Relaxed point defects in MgZn3TeS3 (Cm)

Each is one defect in a periodic cell, named by the atoms that it adds and removes. Nearby atoms may have rearranged, and its site needn't be the most stable one. Unless it was free, the lattice is the bulk crystal's, which may come from another functional.

One S vacancy (Mg6S17Te6Zn18, charge +2), loosely relaxed in r2SCAN+rVV10:
47
Lattice="3.9415 -7.9915 5.571 -3.9415 -7.9915 -5.571 7.966 3.9958 -5.6282" pbc="T T T"
Zn 5.332 -1.803 -8.659
Zn 5.971 -6.12 -8.262
Zn 2.01 -5.868 -8.342
S 0.051 -6.071 -7.049
S 3.988 -5.936 -7.033
S 3.857 -2.079 -6.977
Mg 3.817 -8.043 -5.8
Zn 0.195 -7.934 -5.691
Zn 4.028 -4.035 -5.671
Mg 7.698 -4.516 -5.409
Zn 8.141 0.571 -5.37
S 5.953 -12.008 -4.176
S 1.993 -8.067 -4.184
Te 6.019 -7.987 -4.193
Te 6.01 -0.06 -4.24
Te -1.845 -7.95 -4.085
Te 1.957 -4.036 -4.077
S 5.8 -4 -4.115
Zn 2.649 -6.241 -3.063
Zn 5.861 -10.171 -2.765
Zn 9.944 -6.053 -2.764
Zn 2.039 -9.893 -2.734
Zn 6.032 -5.851 -2.7
Zn 6.01 -2.152 -2.699
Zn 2.089 -1.826 -2.703
Zn 9.945 -1.82 -2.742
S 0.044 -13.915 -1.451
S 0.035 -10.116 -1.48
S 8.013 -5.902 -1.471
S 7.997 -2.102 -1.484
S 0.054 -1.98 -1.462
S 3.967 -9.967 -1.421
S 4.11 -6.082 -1.366
S 4.034 -1.895 -1.422
Mg 3.729 -12.05 -0.157
Mg 7.705 -7.946 -0.193
Mg 3.796 -3.958 -0.162
Mg 11.745 -3.935 -0.172
Zn 0.118 -12.015 -0.123
Zn 4.163 -8.071 -0.1
Zn 8.111 -3.998 -0.1
S 1.889 -11.914 1.44
S 5.912 -8.016 1.428
Te 2.053 -7.902 1.359
Te 6.017 -4.014 1.375
S 1.991 -3.948 1.471
Zn 5.947 -6.15 2.82

One S vacancy (Mg6S17Te6Zn18, charge -2), relaxed in r2SCAN+rVV10:
47
Lattice="3.9415 -7.9915 5.571 -3.9415 -7.9915 -5.571 7.966 3.9958 -5.6282" pbc="T T T"
Zn 1.995 -5.782 -8.332
Zn 6.001 -1.936 -8.343
S 0.013 -5.969 -7.108
S 4.038 -5.907 -7.129
S 4.002 -2.108 -7.037
Mg 3.4 -7.978 -5.806
Mg 7.743 -4.004 -5.791
Zn 0.825 -7.969 -5.709
Zn 4.06 -4.072 -5.67
Te -1.608 -7.976 -4.297
S 6.002 -11.958 -4.25
Te 5.786 -8.005 -4.248
S 5.906 -4.024 -4.194
Te 6.005 0.02 -4.196
Te 2.077 -11.638 -4.097
Te 2.02 -4.349 -4.085
Zn -1.946 -10.065 -2.765
Zn 9.921 -6.145 -2.75
Zn 5.927 -2.175 -2.755
Zn 2.018 -2.022 -2.797
Zn 9.927 -1.852 -2.781
Zn 5.949 -10.141 -2.744
Zn 5.943 -5.868 -2.746
Zn 2.025 -9.218 -2.615
Zn 2.022 -6.793 -2.619
S 0.025 -13.904 -1.453
S 7.942 -5.925 -1.451
S 0.029 -2.08 -1.451
S 7.961 -2.076 -1.531
S 3.953 -1.986 -1.524
S -0.045 -10.089 -1.387
S -0.035 -5.905 -1.378
S 4.089 -9.968 -1.328
S 4.089 -6.051 -1.335
Mg 7.718 -8.015 -0.173
Zn 0.006 -11.989 -0.05
Mg 3.745 -12.031 -0.093
Zn 4.199 -8.008 -0.067
Zn 0.139 -3.997 -0.064
Mg 3.831 -3.958 -0.136
Zn 8.057 -3.944 -0.112
Te 2.035 -8.006 1.39
S 1.947 -3.989 1.426
S 1.826 -12.016 1.469
S 5.931 -7.995 1.484
Zn 5.958 -5.968 2.775
Mg 3.915 -7.988 5.439

One S vacancy (Mg6S17Te6Zn18, charge +1, atomic moments summing to 0.3 μB), relaxed in r2SCAN+rVV10:
47
Lattice="3.9415 -7.9915 5.571 -3.9415 -7.9915 -5.571 7.966 3.9958 -5.6282" pbc="T T T"
Zn 5.523 -1.85 -8.537
Zn 5.995 -6.142 -8.261
Zn 2.031 -5.873 -8.329
S 0.061 -6.082 -7.029
S 4.001 -5.943 -7.024
S 3.886 -2.102 -6.978
Mg 7.749 -3.807 -5.895
Mg 3.805 -8.034 -5.766
Zn 0.211 -7.967 -5.675
Zn 4.107 -4.053 -5.632
S 5.938 -12.011 -4.166
Te 6.019 -8.006 -4.192
S 5.955 -3.998 -4.212
Te 6.003 -0.052 -4.219
S 1.983 -8.056 -4.141
Te -1.872 -7.994 -4.126
Te 2.001 -4.036 -4.1
Zn 2.381 -6.226 -2.858
Zn 9.926 -6.083 -2.785
Zn 6.074 -5.839 -2.783
Zn 5.871 -10.163 -2.75
Zn 1.99 -9.889 -2.683
Zn 5.99 -2.192 -2.735
Zn 2.048 -1.852 -2.684
Zn 9.958 -1.872 -2.75
S 8.006 -5.918 -1.457
S 7.977 -2.098 -1.475
S 0.041 -13.9 -1.413
S 0.014 -9.996 -1.395
S 3.967 -9.953 -1.401
S 4.126 -6.081 -1.406
S 0.025 -2.054 -1.447
S 4.028 -1.926 -1.423
Mg 7.698 -7.97 -0.179
Mg 11.721 -3.976 -0.182
Mg 3.746 -12.042 -0.143
Zn 0.121 -11.942 -0.094
Zn 4.135 -8.032 -0.062
Mg 3.787 -3.997 -0.147
Zn 8.09 -3.998 -0.098
Zn 0.171 -3.755 0.088
Te 1.994 -7.947 1.347
Te 6.007 -4.005 1.407
S 1.905 -11.962 1.456
S 5.906 -8.018 1.457
S 1.971 -3.982 1.478
Zn 5.941 -6.147 2.851

One S vacancy (Mg6S17Te6Zn18, charge -1, atomic moments summing to 0.5 μB), relaxed in r2SCAN+rVV10:
47
Lattice="3.9415 -7.9915 5.571 -3.9415 -7.9915 -5.571 7.966 3.9958 -5.6282" pbc="T T T"
Zn 2.042 -5.81 -8.356
Zn 6.021 -6.13 -8.342
Zn 6.014 -1.899 -8.323
S 0.067 -6.001 -7.071
S 4.025 -5.944 -7.072
S 4.001 -2.098 -7.051
Mg 7.736 -4.005 -5.756
Zn 0.539 -7.973 -5.718
Mg 3.421 -7.975 -5.707
Zn 4.067 -4.042 -5.683
Te 5.84 -7.984 -4.26
S 5.986 -11.966 -4.23
Te -1.702 -7.995 -4.245
S 5.893 -4.023 -4.178
Te 6.025 0.003 -4.222
Te 2.087 -11.712 -4.092
Te 2.037 -4.273 -4.09
Zn 5.945 -10.119 -2.763
Zn 5.966 -2.17 -2.767
Zn 2.029 -1.972 -2.759
Zn 9.925 -1.845 -2.763
Zn 2.029 -9.273 -2.743
Zn 2.023 -6.733 -2.749
Zn 9.928 -6.142 -2.747
Zn 5.939 -5.873 -2.733
S 7.943 -5.92 -1.45
S 4.006 -1.969 -1.481
S 7.945 -2.034 -1.48
S 0.034 -13.896 -1.44
S 0.017 -10.051 -1.416
S 4.041 -9.928 -1.384
S 4.029 -6.081 -1.38
S 0.025 -5.951 -1.416
S 0.04 -2.085 -1.446
Mg 7.723 -8.011 -0.179
Zn 0.062 -11.964 -0.066
Mg 3.762 -11.99 -0.106
Zn 4.178 -8.005 -0.056
Zn 0.161 -4.024 -0.098
Mg 3.831 -3.999 -0.129
Zn 8.061 -3.952 -0.116
Te 2.029 -7.996 1.412
S 1.946 -4 1.427
S 1.86 -12.004 1.465
S 5.936 -7.997 1.483
Zn 5.964 -6.022 2.812
Mg 3.86 -7.991 5.424

One Te vacancy (Mg6S18Te5Zn18, charge +2), relaxed in r2SCAN+rVV10:
47
Lattice="3.9415 -7.9915 5.571 -3.9415 -7.9915 -5.571 7.966 3.9958 -5.6282" pbc="T T T"
Zn 2.029 -5.872 -8.349
Zn 5.981 -6.487 -8.059
Zn 6.003 -1.515 -8.076
S 4.045 -2.113 -7.078
S 0.022 -6.057 -7.032
S 4.028 -5.904 -7.041
Zn 0.45 -7.989 -5.928
Mg 3.776 -7.986 -5.689
Mg 7.751 -3.991 -5.71
Zn 4.184 -3.991 -5.643
S 5.984 -11.989 -4.152
Te 6.017 -7.956 -4.177
Te 2.06 -3.985 -4.209
Te 6.003 -0.024 -4.2
S 1.844 -7.989 -4.142
S 5.933 -3.997 -4.121
Zn 5.953 -10.11 -2.77
Zn 2.025 -6.104 -2.751
Zn 9.945 -6.148 -2.763
Zn 1.991 -1.852 -2.765
Zn 9.94 -1.854 -2.76
Zn 2.013 -9.87 -2.747
Zn 5.993 -5.833 -2.694
Zn 5.991 -2.149 -2.722
S 3.991 -9.906 -1.468
S 3.984 -6.071 -1.456
S 0.068 -13.903 -1.41
S 0.02 -10.029 -1.435
S 0.035 -5.95 -1.435
S 8 -5.93 -1.442
S 0.059 -2.087 -1.411
S 7.978 -2.052 -1.44
S 3.954 -1.934 -1.437
Mg 11.457 -3.998 -0.409
Mg 3.791 -11.963 -0.174
Mg 7.715 -8.01 -0.182
Mg 3.794 -4.019 -0.154
Zn 0.124 -11.975 -0.056
Zn 4.113 -7.989 -0.111
Zn 0.128 -4.006 -0.051
Zn 8.098 -3.996 -0.1
S 1.945 -12.012 1.419
Te 2.04 -7.99 1.426
S 5.89 -8.007 1.407
S 1.941 -3.978 1.432
Te 6.019 -4.004 1.384
Zn 5.932 -6.158 2.793

One Te vacancy (Mg6S18Te5Zn18, charge -2), relaxed in r2SCAN+rVV10:
47
Lattice="3.9415 -7.9915 5.571 -3.9415 -7.9915 -5.571 7.966 3.9958 -5.6282" pbc="T T T"
Zn 2.024 -5.791 -8.336
Zn 6.046 -5.437 -8.208
Zn 6.065 -2.97 -8.231
S 0.052 -5.995 -7.07
S 4.01 -2.126 -7.073
S 3.963 -5.946 -6.999
Mg 7.806 -4.017 -5.753
Mg 3.563 -7.992 -5.7
Zn 4.073 -4.016 -5.671
Mg -3.499 -7.957 -5.573
Zn -0.758 -7.897 -5.543
S 6.193 -11.98 -4.279
Te 5.941 -7.994 -4.255
S 1.629 -7.989 -4.178
Te 1.992 -4.004 -4.173
S 5.923 -4.02 -4.172
Te 6.054 0.004 -4.211
Zn 5.99 -10.162 -2.794
Zn 1.972 -9.8 -2.767
Zn 1.953 -6.194 -2.733
Zn 5.972 -5.875 -2.746
Zn 5.947 -2.153 -2.734
Zn 2.037 -1.863 -2.715
S 3.994 -9.913 -1.482
S 7.999 -5.944 -1.494
S 7.986 -2.022 -1.488
S 0.077 -13.909 -1.443
S 0.091 -10.099 -1.377
S 3.974 -6.055 -1.449
S 0.042 -5.939 -1.393
S 0.059 -2.03 -1.407
S 3.998 -1.919 -1.444
Mg 3.681 -11.98 -0.161
Mg 7.781 -8.038 -0.224
Zn 8.275 -3.976 -0.173
Zn 4.114 -7.994 -0.094
Zn 0.23 -3.966 -0.066
Mg 3.757 -3.953 -0.149
Zn 0.205 -12.02 -0.033
Te 6.103 -3.956 1.293
S 5.936 -7.992 1.39
S 1.93 -12.185 1.496
Te 2.06 -7.95 1.479
S 1.976 -3.711 1.506
Zn 2.032 -10.258 2.819
Zn 5.981 -6.085 2.8
Zn 2.027 -5.655 2.859

One Te vacancy (Mg6S18Te5Zn18, charge +1, atomic moments summing to 0.3 μB), relaxed in r2SCAN+rVV10:
47
Lattice="3.9415 -7.9915 5.571 -3.9415 -7.9915 -5.571 7.966 3.9958 -5.6282" pbc="T T T"
Zn 2.006 -5.845 -8.332
Zn 5.978 -6.313 -8.241
Zn 5.987 -1.676 -8.249
S 4.037 -5.895 -7.072
S 4.038 -2.109 -7.097
S 0.014 -6.081 -7.007
Zn 0.059 -7.991 -5.683
Mg 3.723 -7.978 -5.734
Zn 4.151 -3.993 -5.666
Mg 7.739 -3.991 -5.739
Mg -3.805 -7.992 -5.527
S 6.066 -11.997 -4.191
S 1.809 -7.988 -4.165
Te 5.987 -7.971 -4.216
Te 2.039 -3.989 -4.201
Te 6.017 -0.011 -4.193
S 5.914 -3.986 -4.141
Zn 5.949 -10.137 -2.79
Zn 1.997 -9.854 -2.764
Zn 2 -6.132 -2.75
Zn 9.973 -6.101 -2.723
Zn 5.979 -5.843 -2.732
Zn 5.97 -2.139 -2.709
Zn 9.96 -1.895 -2.722
Zn 1.987 -1.849 -2.738
S -0.004 -10.025 -1.474
S 3.985 -9.915 -1.478
S 3.977 -6.068 -1.465
S 0 -5.946 -1.462
S 7.983 -5.936 -1.463
S 0.071 -13.95 -1.376
S 7.97 -2.063 -1.444
S 0.069 -2.041 -1.364
S 3.949 -1.918 -1.414
Mg 3.756 -11.978 -0.182
Mg 7.732 -8.013 -0.191
Mg 3.799 -4.011 -0.153
Zn 0.106 -11.977 -0.099
Zn 4.119 -7.993 -0.115
Zn 0.14 -4.002 -0.068
Zn 8.184 -4.01 -0.119
S 1.917 -11.973 1.422
Te 2.03 -7.992 1.397
S 5.898 -8.002 1.405
S 1.951 -4.011 1.439
Te 6.052 -4.004 1.365
Zn 5.928 -6.145 2.817

One Te vacancy (Mg6S18Te5Zn18, charge -1, atomic moments summing to 0.5 μB), relaxed in r2SCAN+rVV10:
47
Lattice="3.9415 -7.9915 5.571 -3.9415 -7.9915 -5.571 7.966 3.9958 -5.6282" pbc="T T T"
Zn 2.034 -5.818 -8.312
S 4.051 -2.149 -7.115
S 0.032 -6.036 -7.025
S 4.014 -5.9 -7.035
Mg 3.649 -7.962 -5.734
Zn 4.082 -3.991 -5.667
Mg 7.795 -3.998 -5.704
Mg -3.583 -7.964 -5.504
Zn -0.373 -7.925 -5.525
S 6.146 -11.997 -4.244
S 1.709 -7.982 -4.19
Te 5.956 -7.983 -4.231
Te 1.997 -3.997 -4.164
Te 6.03 0.001 -4.196
S 5.901 -3.983 -4.139
Zn 5.989 -10.162 -2.781
Zn 1.975 -9.816 -2.755
Zn -1.951 -9.523 -2.767
Zn -1.916 -6.816 -2.848
Zn 1.95 -6.177 -2.708
Zn 5.966 -5.855 -2.741
Zn 5.947 -2.124 -2.693
Zn 2.003 -1.849 -2.723
Zn 9.984 -1.709 -2.737
S 3.99 -9.913 -1.475
S 7.994 -5.948 -1.488
S 7.981 -2.037 -1.46
S 0.092 -13.924 -1.395
S 0.023 -10.028 -1.436
S 3.967 -6.053 -1.441
S -0.018 -5.981 -1.444
S 0.066 -2.024 -1.369
S 3.952 -1.889 -1.398
Mg 7.783 -8.06 -0.246
Zn 0.173 -11.969 -0.056
Mg 3.687 -11.975 -0.149
Zn 4.115 -7.992 -0.092
Zn 0.177 -3.999 -0.076
Mg 3.751 -3.967 -0.13
Zn 8.241 -4.001 -0.149
Te 6.08 -3.973 1.325
S 5.942 -7.997 1.383
S 1.911 -12.184 1.482
Te 2.064 -7.963 1.485
S 1.945 -3.759 1.503
Zn 2.022 -10.251 2.836
Zn 5.966 -6.114 2.808

One Te vacancy (Mg6S18Te5Zn18, charge -3, atomic moments summing to 0.5 μB), relaxed in r2SCAN+rVV10:
47
Lattice="3.9415 -7.9915 5.571 -3.9415 -7.9915 -5.571 7.966 3.9958 -5.6282" pbc="T T T"
Zn 2.007 -5.809 -8.324
Zn 6.068 -5.47 -8.165
S 0.048 -5.98 -7.05
S 3.927 -5.977 -6.973
S 3.983 -2.123 -7.035
Mg 7.723 -4.005 -5.907
Mg 3.576 -8.015 -5.68
Zn 4.076 -4.015 -5.68
Zn -0.723 -7.947 -5.525
Mg -3.446 -7.852 -5.418
S 6.156 -11.991 -4.253
Te 5.959 -8.018 -4.241
S 5.943 -4.04 -4.208
Te 6.051 -0.003 -4.218
S 1.674 -7.986 -4.135
Te 2.011 -3.983 -4.144
Zn -2.123 -7.056 -3.012
Zn 5.998 -10.183 -2.753
Zn 5.994 -5.876 -2.76
Zn 5.973 -2.182 -2.763
Zn 1.99 -9.816 -2.743
Zn 1.945 -6.171 -2.695
Zn 2.033 -1.836 -2.667
S 4.003 -9.906 -1.464
S -0.003 -5.911 -1.462
S 8.009 -5.94 -1.491
S 7.997 -2.037 -1.487
S 4.044 -1.939 -1.466
S 0.07 -13.919 -1.43
S 0.132 -10.165 -1.358
S 4.003 -6.054 -1.446
S 0.074 -1.95 -1.344
Mg 7.776 -8.042 -0.214
Zn 8.268 -3.991 -0.158
Mg 3.76 -3.949 -0.155
Mg 3.705 -11.962 -0.134
Zn 4.108 -7.986 -0.079
Zn 0.216 -3.986 -0.116
Zn 0.251 -12.053 0.012
Te 6.094 -3.958 1.3
S 5.931 -7.973 1.407
Te 1.99 -7.918 1.414
S 1.976 -12.072 1.527
S 1.961 -3.754 1.476
Zn 2.078 -10.16 2.833
Zn 5.971 -6.077 2.832
Zn 2.032 -5.676 2.833

One Mg vacancy (Mg5S18Te6Zn18, charge -2), loosely relaxed in r2SCAN+rVV10:
47
Lattice="3.9415 -7.9915 5.571 -3.9415 -7.9915 -5.571 7.966 3.9958 -5.6282" pbc="T T T"
Zn 2.069 -5.859 -8.296
S 0.057 -6.059 -7.014
S 4.054 -5.933 -7.012
S 4.046 -2.075 -7.025
Mg 3.812 -8.003 -5.721
Zn 0.166 -7.992 -5.643
Zn 4.303 -3.994 -5.63
S 5.934 -11.995 -4.157
Te 6.052 -7.997 -4.186
Te 2.106 -4.005 -4.205
S 6.045 -4.002 -4.158
Te 6.03 0.004 -4.19
Te -1.918 -7.993 -4.13
S 1.96 -7.997 -4.137
Zn 5.952 -5.79 -2.762
Zn 5.957 -2.209 -2.77
Zn 5.984 -10.133 -2.72
Zn 1.932 -9.857 -2.674
Zn 1.925 -6.129 -2.668
Zn 1.986 -1.862 -2.738
Zn -1.868 -10.161 -2.643
Zn -1.867 -5.827 -2.65
S 0.01 -13.961 -1.459
S 7.978 -5.938 -1.464
S 7.968 -2.066 -1.467
S 0.003 -2.044 -1.457
S 0.043 -10.055 -1.379
S 3.996 -9.931 -1.444
S 3.983 -6.078 -1.447
S 0.036 -5.94 -1.371
S 3.979 -1.927 -1.436
Mg 7.733 -7.996 -0.171
Mg 3.747 -4.016 -0.156
Mg 11.718 -4.005 -0.186
Zn 0.156 -11.975 -0.147
Mg 3.773 -11.978 -0.13
Zn 0.157 -4.024 -0.132
Zn 8.093 -4.005 -0.138
Zn 3.983 -7.994 -0.025
Te 1.755 -7.997 1.206
S 1.925 -12.001 1.435
S 5.869 -7.995 1.411
S 1.923 -3.994 1.443
Te 6.004 -3.998 1.379
Zn 1.973 -5.969 2.748
Zn 1.973 -10.028 2.752
Zn 5.939 -6.149 2.845

One Mg vacancy (Mg5S18Te6Zn18, charge -1, atomic moments summing to 0.6 μB), relaxed in r2SCAN+rVV10:
47
Lattice="3.9415 -7.9915 5.571 -3.9415 -7.9915 -5.571 7.966 3.9958 -5.6282" pbc="T T T"
Zn 2.072 -5.854 -8.279
S 0.044 -6.067 -7.024
S 4.075 -5.922 -7.007
S 4.073 -2.072 -7.016
Mg 3.821 -7.987 -5.713
Zn 4.36 -3.992 -5.65
Zn 0.172 -7.99 -5.648
Te 6.071 -7.994 -4.183
Te 2.156 -4.001 -4.211
S 6.125 -4.002 -4.153
Te 6.011 0.005 -4.182
S 5.934 -11.993 -4.138
Te -1.912 -7.998 -4.135
S 1.965 -8.001 -4.14
Zn 9.858 -6.137 -2.851
Zn 9.859 -1.871 -2.851
Zn 5.981 -5.806 -2.756
Zn 5.958 -2.196 -2.759
Zn 6.01 -10.13 -2.715
Zn 1.935 -9.861 -2.691
Zn 1.955 -6.134 -2.699
Zn 1.981 -1.861 -2.741
Zn -1.846 -10.14 -2.624
Zn -1.842 -5.865 -2.627
S -0.034 -13.977 -1.497
S 3.995 -9.948 -1.461
S 3.989 -6.062 -1.465
S -0.042 -2.022 -1.504
S 0.093 -5.934 -1.351
S 7.968 -5.939 -1.434
S 7.949 -2.065 -1.446
S 3.973 -1.92 -1.445
S 0.08 -10.054 -1.339
Mg 3.738 -4.002 -0.163
Mg 11.706 -4.002 -0.177
Zn 0.168 -12.011 -0.143
Mg 3.809 -11.995 -0.135
Zn 3.971 -7.999 -0.138
Mg 7.697 -8.009 -0.147
Zn 0.118 -3.988 -0.14
Zn 8.093 -3.998 -0.105
Te 1.73 -7.996 1.235
S 1.951 -12.04 1.432
S 5.778 -8 1.399
S 1.9 -3.96 1.429
Te 5.99 -4.001 1.374
Zn 5.925 -6.149 2.836

One Zn vacancy (Mg6S18Te6Zn17, charge -2), relaxed in r2SCAN+rVV10:
47
Lattice="3.9415 -7.9915 5.571 -3.9415 -7.9915 -5.571 7.966 3.9958 -5.6282" pbc="T T T"
Zn 2.014 -5.853 -8.326
S 0.046 -6.064 -7.017
S 4.004 -5.927 -7.049
S 3.937 -2.096 -7.042
Mg 3.78 -7.983 -5.757
Mg 7.755 -3.931 -5.814
Zn 4.098 -3.944 -5.715
Zn 0.049 -7.993 -5.58
S 5.916 -11.991 -4.183
S 1.961 -8.002 -4.158
Te 6.02 -8.009 -4.231
Te 2.047 -4.034 -4.155
S 5.922 -4.006 -4.178
Te 6.028 -0.006 -4.226
Te -1.908 -7.757 -3.983
Zn -1.976 -10.014 -2.801
Zn 6.017 -5.87 -2.768
Zn 5.958 -2.145 -2.761
Zn 9.965 -1.849 -2.756
Zn 5.965 -10.146 -2.7
Zn 1.969 -9.834 -2.72
Zn 2.003 -6.175 -2.656
Zn 1.994 -1.878 -2.719
S 7.992 -5.953 -1.474
S 7.954 -2.074 -1.473
S 0.034 -13.917 -1.407
S -0.001 -10.036 -1.44
S 3.957 -9.918 -1.444
S 4.053 -6.07 -1.446
S 0.113 -5.914 -1.417
S 0.04 -2.051 -1.398
S 3.995 -1.929 -1.426
Mg 7.729 -8.067 -0.221
Mg 3.747 -4.008 -0.155
Mg 3.722 -11.982 -0.114
Zn 0.22 -11.932 -0.055
Zn 4.107 -7.995 -0.08
Zn 0.19 -4.056 -0.112
Zn 8.094 -4.024 -0.137
Mg 11.82 -3.996 -0.094
S 1.932 -12.023 1.425
Te 2.015 -7.994 1.427
S 5.909 -8 1.431
Te 5.995 -3.996 1.379
S 1.943 -3.974 1.472
Zn 2.015 -10.224 2.805
Zn 5.937 -6.141 2.855

One Zn vacancy (Mg6S18Te6Zn17, charge -1, atomic moments summing to 0.6 μB), relaxed in r2SCAN+rVV10:
47
Lattice="3.9415 -7.9915 5.571 -3.9415 -7.9915 -5.571 7.966 3.9958 -5.6282" pbc="T T T"
Zn 5.984 -6.053 -8.294
Zn 2.019 -5.866 -8.339
S 3.985 -2.152 -7.104
S 0.049 -6.044 -7.029
S 3.991 -5.935 -7.03
Mg 7.756 -3.93 -5.766
Mg 3.789 -8.004 -5.747
Zn 4.105 -3.949 -5.697
Zn 0.139 -7.919 -5.603
S 5.903 -12.002 -4.183
Te 6.025 -8.009 -4.228
Te 6.026 -0.02 -4.232
S 1.971 -7.986 -4.141
Te 2.05 -4.015 -4.147
S 5.912 -3.999 -4.149
Te -1.924 -7.762 -4.011
Zn 6.01 -5.872 -2.76
Zn 9.943 -1.83 -2.765
Zn 5.964 -10.154 -2.709
Zn 1.984 -9.84 -2.729
Zn 5.942 -2.138 -2.733
Zn 1.99 -1.854 -2.727
Zn 2.013 -6.158 -2.643
S 7.999 -5.969 -1.481
S 7.954 -2.082 -1.475
S 0.029 -13.899 -1.44
S 0.017 -10.025 -1.422
S 3.969 -9.906 -1.45
S 4.048 -6.062 -1.435
S 0.083 -5.943 -1.44
S 0.044 -2.049 -1.387
S 3.961 -1.884 -1.39
Mg 7.745 -8.102 -0.259
Mg 3.749 -3.995 -0.152
Mg 11.727 -3.951 -0.15
Zn 0.199 -11.954 -0.064
Mg 3.754 -11.966 -0.134
Zn 4.114 -7.99 -0.081
Zn 0.173 -4.069 -0.124
Zn 8.084 -4.036 -0.145
S 1.941 -12.071 1.404
Te 2.025 -8.011 1.441
S 5.929 -8.002 1.407
Te 5.992 -3.996 1.379
S 1.927 -3.924 1.469
Zn 2.014 -10.261 2.834
Zn 5.943 -6.148 2.836

One interstitial S atom (Mg6S19Te6Zn18, charge -2), loosely relaxed in r2SCAN+rVV10:
49
Lattice="3.9415 -7.9915 5.571 -3.9415 -7.9915 -5.571 7.966 3.9958 -5.6282" pbc="T T T"
Zn 5.33 -1.83 -8.475
Zn 5.98 -5.952 -8.155
Zn 1.992 -5.712 -8.231
S -0.004 -6.055 -6.992
S 3.973 -5.709 -6.983
S 6.113 -2.215 -6.402
Mg 3.675 -7.904 -5.94
Zn 4.381 -3.658 -5.838
Zn 0.106 -8.036 -5.689
Mg 7.883 -3.634 -5.673
Mg 4.033 -0.318 -5.717
Te 5.92 -7.926 -4.452
Te 2.225 -3.944 -4.266
S 5.786 -12.011 -4.242
S 1.937 -7.995 -4.215
Te -1.984 -7.948 -4.191
S 6.098 -4.139 -3.931
Te 6.085 0.047 -3.903
Zn 5.411 -10.044 -3.048
Zn 2.408 -6.13 -2.861
Zn 1.794 -9.872 -2.798
Zn 10.015 -6.188 -2.691
Zn 6.265 -6.029 -2.705
Zn 2.027 -1.906 -2.674
Zn 9.946 -1.829 -2.663
Zn 5.955 -2.283 -2.623
S 7.221 -9.929 -1.762
S 3.712 -10 -1.467
S 4.345 -6.301 -1.492
S 0.085 -13.888 -1.396
S 7.97 -2.134 -1.378
S 0.003 -9.835 -1.312
S 8.128 -6.139 -1.338
S 0.061 -2.078 -1.349
S 3.952 -2.074 -1.325
S 1.254 -5.596 -0.956
Mg 3.385 -4.371 -0.231
Mg 11.63 -3.972 -0.204
Mg 3.799 -12.022 -0.078
Zn 0.164 -11.884 -0.144
Zn 4.192 -8.125 -0.073
Zn 7.943 -4.141 -0.132
Zn 0.198 -3.88 0.158
Te 5.789 -4.049 1.297
S 1.896 -11.975 1.438
S 6.019 -8.076 1.431
Te 2.144 -8.019 1.549
S 1.971 -3.852 1.768
Zn 5.94 -6.168 2.784

One interstitial S atom (Mg6S19Te6Zn18, charge -1, atomic moments summing to 0.7 μB), loosely relaxed in r2SCAN+rVV10:
49
Lattice="3.9415 -7.9915 5.571 -3.9415 -7.9915 -5.571 7.966 3.9958 -5.6282" pbc="T T T"
Zn 5.47 -1.864 -8.583
Zn 5.995 -5.996 -8.202
Zn 2.012 -5.778 -8.237
S 3.529 -1.968 -7.199
S 0.003 -6.051 -7.003
S 4.01 -5.766 -6.982
S 6.383 -2.235 -6.58
Mg 3.731 -7.91 -5.83
Zn 4.407 -3.731 -5.776
Zn 0.122 -8.013 -5.704
Mg 7.871 -3.86 -5.659
Te -1.993 -8.012 -4.251
Te 5.961 -7.978 -4.307
Te 2.19 -3.948 -4.265
S 5.826 -12.013 -4.196
S 1.924 -7.999 -4.196
S 6.014 -4.09 -3.991
Te 6.04 0.026 -4.016
Zn 5.576 -10.117 -2.891
Zn 2.311 -6.12 -2.876
Zn 1.873 -9.862 -2.769
Zn 9.985 -6.207 -2.691
Zn 6.145 -5.958 -2.7
Zn 5.944 -2.226 -2.653
Zn 2.003 -1.899 -2.696
Zn 9.921 -1.835 -2.683
S 4.222 -6.211 -1.46
S 0.039 -13.898 -1.391
S 3.793 -9.959 -1.426
S 8.059 -6.016 -1.38
S 0.042 -2.119 -1.375
S 7.946 -2.082 -1.395
S 3.949 -2.029 -1.369
S 0.014 -9.938 -1.349
S 1.069 -5.744 -0.992
Mg 3.481 -4.226 -0.204
Mg 11.606 -4.007 -0.237
Mg 3.797 -12.016 -0.095
Zn 0.13 -11.929 -0.116
Mg 7.801 -8.088 -0.118
Zn 7.974 -4.05 -0.1
Zn 4.13 -8.058 -0.046
Zn 0.199 -3.895 0.126
Te 5.838 -4.015 1.329
S 1.898 -11.962 1.413
S 5.935 -8.029 1.466
Te 2.103 -8.032 1.568
S 1.96 -3.891 1.698
Zn 5.916 -6.126 2.823

One interstitial Te atom (Mg6S18Te7Zn18, charge -2), loosely relaxed in r2SCAN+rVV10:
49
Lattice="3.9415 -7.9915 5.571 -3.9415 -7.9915 -5.571 7.966 3.9958 -5.6282" pbc="T T T"
Zn 6.077 -6.24 -8.27
Zn 2.374 -6.039 -8.346
Zn 5.995 -1.785 -8.253
S 0.495 -6.271 -7.089
S 4.036 -2.126 -6.968
S 4.202 -6.113 -6.926
Te 6.258 -9.971 -6.56
Mg 7.624 -4 -5.88
Mg 4.023 -8.246 -5.686
Zn 0.303 -8.085 -5.676
Zn 4.015 -4.118 -5.733
Te 5.853 0.13 -4.58
Te 1.888 -4.013 -4.281
S 5.785 -3.958 -4.266
S 2.092 -8.054 -4.11
S 6.125 -12.1 -3.953
Te -1.699 -8.022 -3.972
Te 6.081 -7.854 -3.756
Zn 9.025 -1.776 -3.189
Zn 5.358 -1.958 -3.128
Zn 1.799 -1.815 -2.865
Zn 1.983 -6.127 -2.79
Zn 5.957 -10.266 -2.612
Zn 2.032 -9.882 -2.638
Zn 9.88 -5.873 -2.622
Zn 5.903 -5.57 -2.611
S 7.143 -1.824 -1.817
S 3.69 -1.94 -1.507
S 0.049 -10.14 -1.355
S 3.904 -5.977 -1.414
S 0.067 -5.875 -1.42
S 7.908 -5.585 -1.419
S -0.006 -1.776 -1.403
S 3.966 -10.037 -1.314
S 1.46 -13.584 -0.874
Mg 7.535 -7.845 -0.531
Zn 0.093 -3.821 -0.269
Mg 3.47 -12.317 -0.207
Zn 8.299 -3.609 -0.196
Zn 4.036 -7.974 -0.143
Mg 3.771 -3.945 -0.108
Mg 0.062 -15.715 0.025
Zn 0.179 -11.926 0.186
Te 1.893 -7.936 1.271
S 5.878 -7.931 1.303
S 1.808 -3.903 1.306
Te 6.135 -3.911 1.316
S 1.979 -11.796 1.777
Zn 6.409 -6.116 2.717
